Relaxed structures from a DFT study of the gas-phase oxidative addition Ru(chd)(CO)2 + CH4 → RuH(CH3)(chd)(CO)2; chd: 1,3-cyclohexadiene

They can include metastable forms and fragments. Learned potentials proposed many of the starting structures.

A free molecule (8 C, 8 H, 2 O and 1 Ru atoms, singlet), relaxed in ωB97X-D3(BJ):
19
pbc="F F F"
Ru -0.214 -1.277 -0.568
C 0.428 -0.753 1.411
H 0.922 -1.438 2.104
C -0.98 -0.602 1.367
H -1.625 -1.269 1.949
C -1.509 0.263 0.363
H -2.597 0.254 0.239
C -0.825 1.6 0.097
H -1.158 1.986 -0.879
H -1.16 2.336 0.85
C 0.709 1.455 0.131
H 1.153 2.09 0.918
H 1.152 1.787 -0.822
C 1.111 0.007 0.372
H 2.184 -0.186 0.263
C 1.163 -2.512 -0.98
O 2.037 -3.22 -1.205
C -0.389 -0.553 -2.312
O -0.401 0.032 -3.298

A free molecule (9 C, 12 H, 2 O and 1 Ru atoms, singlet), relaxed in ωB97X-D3(BJ):
24
pbc="F F F"
Ru -0.345 0.005 -0.881
C 1.049 -0.807 -2.313
H 1.263 -1.851 -2.038
H 0.652 -0.806 -3.338
H 2.01 -0.271 -2.333
C -1.644 -0.471 0.775
H -2.679 -0.726 0.545
C -0.596 -1.47 0.708
H -0.821 -2.494 0.407
C 0.718 -1.005 0.871
H 1.527 -1.702 0.631
C 1.043 0.068 1.899
H 1.21 -0.426 2.872
H 1.998 0.549 1.638
C -0.085 1.112 2.015
H 0.307 2.129 1.867
H -0.518 1.1 3.03
C -1.207 0.848 1.022
H -1.952 1.645 0.928
C 0.969 1.447 -0.806
O 1.773 2.253 -0.83
C -1.459 0.824 -2.151
O -2.161 1.298 -2.922
H -1.053 -1.246 -1.595
